Relaxed structures from a DFT study of TaCl5 adsorbed on bare Si(100), with buckled dimers (p(2×2))

They can include metastable forms and reference structures, such as a clean host or a free molecule. Learned potentials proposed many of the starting structures, and made any amorphous part.

A slab (Cl5H16Si56Ta), relaxed in r2SCAN+rVV10 with the first 32 atoms held:
78
Lattice="10.8715 0 0 0 10.8715 0 0 0 30" pbc="T T F"
H 0.814 0.797 5.007
H 6.227 0.815 5
H 1.92 1.904 5.007
H 7.338 1.927 5
H 3.515 3.532 5.007
H 8.969 3.509 5
H 4.622 4.638 5.007
H 10.08 4.62 5
H 6.25 6.233 5.007
H 0.791 6.251 5
H 7.356 7.339 5.007
H 1.903 7.362 5
H 3.533 8.945 5
H 8.951 8.968 5.007
H 4.644 10.056 5
H 10.057 10.074 5.007
Si 0 0 5.929
Si 5.436 0 5.929
Si 2.718 2.718 5.929
Si 8.154 2.718 5.929
Si 0 5.436 5.929
Si 5.436 5.436 5.929
Si 2.718 8.154 5.929
Si 8.154 8.154 5.929
Si 4.077 1.359 7.287
Si 9.513 1.359 7.287
Si 1.359 4.077 7.287
Si 6.795 4.077 7.287
Si 4.077 6.795 7.287
Si 9.513 6.795 7.287
Si 1.359 9.513 7.287
Si 6.795 9.513 7.287
Si 8.138 0.009 8.638
Si 5.479 2.683 8.645
Si 10.829 2.762 8.642
Si 8.169 5.419 8.644
Si 0.039 8.109 8.639
Si 5.392 8.195 8.642
Si 2.723 10.865 8.645
Si 2.721 5.446 8.653
Si 1.347 1.393 9.909
Si 4.116 4.064 9.935
Si 6.771 6.801 9.897
Si 9.529 9.497 9.9
Si 6.811 1.336 10.084
Si 9.497 4.093 10.102
Si 1.372 6.774 10.085
Si 4.051 9.53 10.09
Si 10.863 0.006 11.224
Si 2.711 2.737 11.241
Si 8.156 8.132 11.209
Si 5.458 5.463 11.278
Si 5.404 0.026 11.486
Si 8.154 2.698 11.493
Si 0.031 5.413 11.502
Si 2.693 8.166 11.488
Si 4.095 6.713 12.728
Si 9.54 6.928 12.724
Si 6.822 9.424 12.693
Si 1.203 9.53 12.743
Si 9.666 1.372 12.766
Si 4.064 1.524 12.767
Si 1.418 3.949 12.767
Si 6.634 3.991 12.787
Si 2.002 0.725 13.473
Si 7.567 5.97 13.48
Si 8.884 10.178 13.49
Si 3.249 4.873 13.942
Si 5.909 7.602 13.929
Si 0.447 2.301 14.195
Si 10.436 8.585 14.192
Si 4.96 3.153 14.253
Cl 3.836 9.451 15.456
Cl 2.639 5.573 15.817
Ta 5.853 8.693 16.3
Cl 7.856 7.556 16.483
Cl 6.789 10.759 16.463
Cl 4.924 7.679 18.086

A slab (Cl5H16Si56Ta), relaxed in r2SCAN+rVV10 with the first 32 atoms held:
78
Lattice="10.8715 0 0 0 10.8715 0 0 0 30" pbc="T T F"
H 0.814 0.797 5.007
H 6.227 0.815 5
H 1.92 1.904 5.007
H 7.338 1.927 5
H 3.515 3.532 5.007
H 8.969 3.509 5
H 4.622 4.638 5.007
H 10.08 4.62 5
H 6.25 6.233 5.007
H 0.791 6.251 5
H 7.356 7.339 5.007
H 1.903 7.362 5
H 3.533 8.945 5
H 8.951 8.968 5.007
H 4.644 10.056 5
H 10.057 10.074 5.007
Si 0 0 5.929
Si 5.436 0 5.929
Si 2.718 2.718 5.929
Si 8.154 2.718 5.929
Si 0 5.436 5.929
Si 5.436 5.436 5.929
Si 2.718 8.154 5.929
Si 8.154 8.154 5.929
Si 4.077 1.359 7.287
Si 9.513 1.359 7.287
Si 1.359 4.077 7.287
Si 6.795 4.077 7.287
Si 4.077 6.795 7.287
Si 9.513 6.795 7.287
Si 1.359 9.513 7.287
Si 6.795 9.513 7.287
Si 8.15 0.005 8.648
Si 5.476 2.678 8.639
Si 10.835 2.76 8.64
Si 8.166 5.426 8.646
Si 2.698 5.456 8.642
Si 0.046 8.108 8.645
Si 5.394 8.19 8.64
Si 2.728 10.86 8.646
Si 1.345 1.382 9.911
Si 4.088 4.066 9.888
Si 6.772 6.809 9.911
Si 9.541 9.485 9.916
Si 6.813 1.341 10.085
Si 9.51 4.103 10.089
Si 1.375 6.779 10.112
Si 4.051 9.516 10.088
Si 0.006 0.003 11.243
Si 2.705 2.753 11.22
Si 5.402 5.449 11.219
Si 8.151 8.148 11.244
Si 8.174 2.713 11.473
Si 0.001 5.434 11.524
Si 2.72 8.154 11.524
Si 5.441 10.851 11.473
Si 4.03 1.444 12.689
Si 6.71 4.125 12.688
Si 9.659 1.37 12.759
Si 1.382 3.938 12.77
Si 4.217 6.773 12.769
Si 9.513 6.944 12.787
Si 6.784 9.367 12.759
Si 1.21 9.512 12.787
Si 1.973 0.715 13.524
Si 7.438 6.181 13.525
Si 8.838 10.188 13.493
Si 3.272 4.883 13.825
Si 4.945 3.21 13.944
Si 0.411 2.311 14.223
Si 5.843 7.744 14.223
Si 10.41 8.616 14.222
Cl 3.121 5.04 15.985
Cl 3.393 1.518 16.372
Cl 6.646 4.758 16.367
Ta 5.128 3.029 16.63
Cl 6.705 1.445 16.852
Cl 4.402 3.76 18.68

A slab (Cl5H16Si56Ta), relaxed in r2SCAN+rVV10 with the first 32 atoms held:
78
Lattice="10.8715 0 0 0 10.8715 0 0 0 30" pbc="T T F"
H 0.814 0.797 5.007
H 6.227 0.815 5
H 1.92 1.904 5.007
H 7.338 1.927 5
H 3.515 3.532 5.007
H 8.969 3.509 5
H 4.622 4.638 5.007
H 10.08 4.62 5
H 6.25 6.233 5.007
H 0.791 6.251 5
H 7.356 7.339 5.007
H 1.903 7.362 5
H 3.533 8.945 5
H 8.951 8.968 5.007
H 4.644 10.056 5
H 10.057 10.074 5.007
Si 0 0 5.929
Si 5.436 0 5.929
Si 2.718 2.718 5.929
Si 8.154 2.718 5.929
Si 0 5.436 5.929
Si 5.436 5.436 5.929
Si 2.718 8.154 5.929
Si 8.154 8.154 5.929
Si 4.077 1.359 7.287
Si 9.513 1.359 7.287
Si 1.359 4.077 7.287
Si 6.795 4.077 7.287
Si 4.077 6.795 7.287
Si 9.513 6.795 7.287
Si 1.359 9.513 7.287
Si 6.795 9.513 7.287
Si 8.149 0.006 8.647
Si 5.481 2.675 8.636
Si 10.831 2.76 8.645
Si 8.166 5.425 8.647
Si 2.699 5.457 8.638
Si 0.046 8.109 8.643
Si 5.395 8.189 8.646
Si 2.728 10.86 8.646
Si 1.34 1.378 9.911
Si 4.092 4.064 9.876
Si 6.775 6.805 9.917
Si 9.539 9.486 9.91
Si 6.816 1.342 10.09
Si 9.501 4.102 10.101
Si 1.376 6.78 10.107
Si 4.053 9.523 10.094
Si 0 0 11.245
Si 2.705 2.755 11.201
Si 5.397 5.443 11.219
Si 8.155 8.15 11.24
Si 8.163 2.712 11.499
Si 0.003 5.437 11.521
Si 2.719 8.154 11.519
Si 5.443 10.864 11.482
Si 4.025 1.469 12.684
Si 1.41 3.952 12.748
Si 6.684 4.123 12.718
Si 9.664 1.367 12.775
Si 4.211 6.761 12.756
Si 9.52 6.95 12.783
Si 6.799 9.379 12.754
Si 1.203 9.5 12.783
Si 1.974 0.704 13.488
Si 7.441 6.191 13.503
Si 8.848 10.187 13.514
Si 3.19 4.977 13.918
Si 4.882 3.234 13.994
Si 0.453 2.31 14.191
Si 5.851 7.74 14.186
Si 10.417 8.607 14.239
Cl 5.491 0.397 15.577
Cl 2.595 5.519 15.834
Cl 8.18 2.19 16.294
Ta 5.935 2.554 16.302
Cl 6.163 4.837 16.512
Cl 4.549 2.384 18.078
